Relaxed crystal structures

Ag2CrO4 (Pnma), relaxed in r2SCAN+U:
{"group": "Pnma", "cell": {"a": 10.04, "b": 6.94, "c": 5.505}, "sites": [["Ag", "4a", 0, 0, 0], ["Ag", "4c", 0.1351, 0.25, 0.4912], ["Cr", "4c", 0.3175, 0.25, 0.9779], ["O", "4c", 0.1535, 0.25, 0.922], ["O", "4c", 0.3496, 0.25, 0.2714], ["O", "8d", 0.3848, 0.4434, 0.8518]]}

Ba2FeCrO8 (P21/m), relaxed in r2SCAN+U:
{"group": "P2_1/m", "cell": {"a": 9.1, "b": 5.503, "c": 7.326, "beta": 90.15}, "sites": [["Ba", "2e", 0.1835, 0.25, 0.1562], ["Ba", "2e", 0.682, 0.25, 0.3437], ["Cr", "2e", 0.0609, 0.25, 0.6927], ["Fe", "2e", 0.5606, 0.25, 0.8065], ["O", "2e", 0.895, 0.25, 0.6088], ["O", "2e", 0.394, 0.25, 0.8864], ["O", "2e", 0.1877, 0.25, 0.5352], ["O", "2e", 0.6899, 0.25, 0.9613], ["O", "4f", 0.083, 0.0083, 0.8223], ["O", "4f", 0.5831, 0.009, 0.6761]]}

Ba2FeCrO8 (P21/m), relaxed in r2SCAN:
{"group": "P2_1/m", "cell": {"a": 9.096, "b": 5.504, "c": 7.326, "beta": 90.12}, "sites": [["Ba", "2e", 0.1836, 0.25, 0.1562], ["Ba", "2e", 0.6821, 0.25, 0.3438], ["Cr", "2e", 0.0607, 0.25, 0.6929], ["Fe", "2e", 0.5603, 0.25, 0.8064], ["O", "2e", 0.8946, 0.25, 0.6094], ["O", "2e", 0.3938, 0.25, 0.8862], ["O", "2e", 0.1874, 0.25, 0.5351], ["O", "2e", 0.6889, 0.25, 0.9616], ["O", "4f", 0.0829, 0.0084, 0.8224], ["O", "4f", 0.5829, 0.0092, 0.6764]]}

K4FeCrO8 (P21/m), relaxed in r2SCAN+U:
{"group": "P2_1/m", "cell": {"a": 7.641, "b": 5.818, "c": 10.312, "beta": 89.96}, "sites": [["K", "2e", 0.6645, 0.25, 0.4092], ["K", "2e", 0.161, 0.25, 0.0844], ["K", "2e", 0.9833, 0.25, 0.6968], ["K", "2e", 0.486, 0.25, 0.8036], ["Cr", "2e", 0.2299, 0.25, 0.4235], ["Fe", "2e", 0.7302, 0.25, 0.0782], ["O", "2e", 0.0159, 0.25, 0.417], ["O", "2e", 0.5167, 0.25, 0.0856], ["O", "2e", 0.2962, 0.25, 0.5753], ["O", "2e", 0.7993, 0.25, 0.927], ["O", "4f", 0.3071, 0.02, 0.3514], ["O", "4f", 0.8089, 0.0203, 0.1497]]}

AgCdCr2O8 (C2/m), relaxed in r2SCAN+U:
{"group": "C2/m", "cell": {"a": 8.988, "b": 5.621, "c": 6.762, "beta": 86.72}, "sites": [["Ag", "2a", 0, 0, 0], ["Cd", "2c", 0, 0, 0.5], ["Cr", "4i", 0.3629, 0, 0.2368], ["O", "4i", 0.2731, 0, 0.0412], ["O", "4i", 0.2494, 0, 0.431], ["O", "8j", 0.9706, 0.2526, 0.2393]]}

NaAgCrO5 (C2/c), relaxed in r2SCAN+U:
{"group": "C2/c", "cell": {"a": 7.042, "b": 9.026, "c": 6.855, "beta": 103.42}, "sites": [["Na", "4e", 0, 0.8604, 0.25], ["Ag", "4b", 0, 0.5, 0], ["Cr", "4e", 0, 0.2122, 0.25], ["O", "4e", 0, 0.6052, 0.25], ["O", "8f", 0.1269, 0.1081, 0.4229], ["O", "8f", 0.1463, 0.3239, 0.1527]]}

CsAgCrO5 (P21/m), relaxed in r2SCAN+U:
{"group": "P2_1/m", "cell": {"a": 5.002, "b": 6.502, "c": 9.088, "beta": 90.54}, "sites": [["Cs", "2e", 0.4722, 0.25, 0.6761], ["Ag", "2a", 0, 0, 0], ["Cr", "2e", 0.0866, 0.25, 0.3032], ["O", "2e", 0.2207, 0.25, -0.0073], ["O", "4f", 0.9807, 0.03, 0.2188], ["O", "2e", 0.4055, 0.25, 0.3216], ["O", "2e", 0.964, 0.25, 0.4645]]}

K3MnCrO8 (R3m), relaxed in r2SCAN+U:
{"group": "R3m", "cell": {"a": 5.754, "c": 21.165}, "sites": [["K", "3a", 0, 0, 0], ["K", "3a", 0, 0, 0.2119], ["K", "3a", 0, 0, 0.8064], ["Mn", "3a", 0, 0, 0.4131], ["Cr", "3a", 0, 0, 0.5986], ["O", "3a", 0, 0, 0.3381], ["O", "3a", 0, 0, 0.676], ["O", "9b", 0.8487, 0.1513, 0.4383], ["O", "9b", 0.1548, 0.8452, 0.5718]]}

Cs3MnCrO8 (R3m), relaxed in r2SCAN+U:
{"group": "R3m", "cell": {"a": 6.193, "c": 23.247}, "sites": [["Cs", "3a", 0, 0, 0], ["Cs", "3a", 0, 0, 0.2139], ["Cs", "3a", 0, 0, 0.8039], ["Mn", "3a", 0, 0, 0.4142], ["Cr", "3a", 0, 0, 0.5961], ["O", "3a", 0, 0, 0.3459], ["O", "3a", 0, 0, 0.6666], ["O", "9b", 0.8593, 0.1407, 0.437], ["O", "9b", 0.1445, 0.8555, 0.5721]]}

K4FeCrO8 (P21/m), relaxed in r2SCAN:
{"group": "P2_1/m", "cell": {"a": 7.639, "b": 5.821, "c": 10.309, "beta": 89.97}, "sites": [["K", "2e", 0.6644, 0.25, 0.4096], ["K", "2e", 0.1614, 0.25, 0.0845], ["K", "2e", 0.9836, 0.25, 0.6968], ["K", "2e", 0.4862, 0.25, 0.8036], ["Cr", "2e", 0.2298, 0.25, 0.4233], ["Fe", "2e", 0.7303, 0.25, 0.0782], ["O", "2e", 0.0158, 0.25, 0.4171], ["O", "2e", 0.517, 0.25, 0.0852], ["O", "2e", 0.2965, 0.25, 0.575], ["O", "2e", 0.7995, 0.25, 0.9273], ["O", "4f", 0.3069, 0.0201, 0.3511], ["O", "4f", 0.8085, 0.0206, 0.1498]]}

K4FeCrO8 (Cm), relaxed in r2SCAN+U:
{"group": "Cm", "cell": {"a": 12.048, "b": 5.759, "c": 7.387, "beta": 115.2}, "sites": [["K", "2a", 0.516, 0, 0.236], ["K", "2a", 0.475, 0, 0.7478], ["K", "2a", 0.839, 0, 0.2413], ["K", "2a", 0.1513, 0, 0.7396], ["Cr", "2a", 0.1717, 0, 0.2104], ["Fe", "2a", 0.8189, 0, 0.7726], ["O", "2a", 0.0918, 0, 0.3442], ["O", "2a", 0.8995, 0, 0.6406], ["O", "2a", 0.3209, 0, 0.3525], ["O", "2a", 0.67, 0, 0.631], ["O", "4b", 0.1376, 0.2319, 0.0686], ["O", "4b", 0.8528, 0.2318, 0.9152]]}

K4FeCrO8 (Pmn21), relaxed in r2SCAN+U:
{"group": "Pmn2_1", "cell": {"a": 5.82, "b": 7.643, "c": 10.31}, "sites": [["K", "2a", 0, 0.4175, 0.4124], ["K", "2a", 0, 0.9078, 0.087], ["K", "2a", 0, 0.7358, 0.6983], ["K", "2a", 0, 0.2339, 0.8052], ["Cr", "2a", 0, 0.9816, 0.4244], ["Fe", "2a", 0, 0.4784, 0.0794], ["O", "2a", 0, 0.7677, 0.4181], ["O", "2a", 0, 0.2649, 0.0863], ["O", "2a", 0, 0.0485, 0.5762], ["O", "2a", 0, 0.5474, 0.9282], ["O", "4b", 0.2301, 0.0584, 0.3524], ["O", "4b", 0.2296, 0.5572, 0.1511]]}
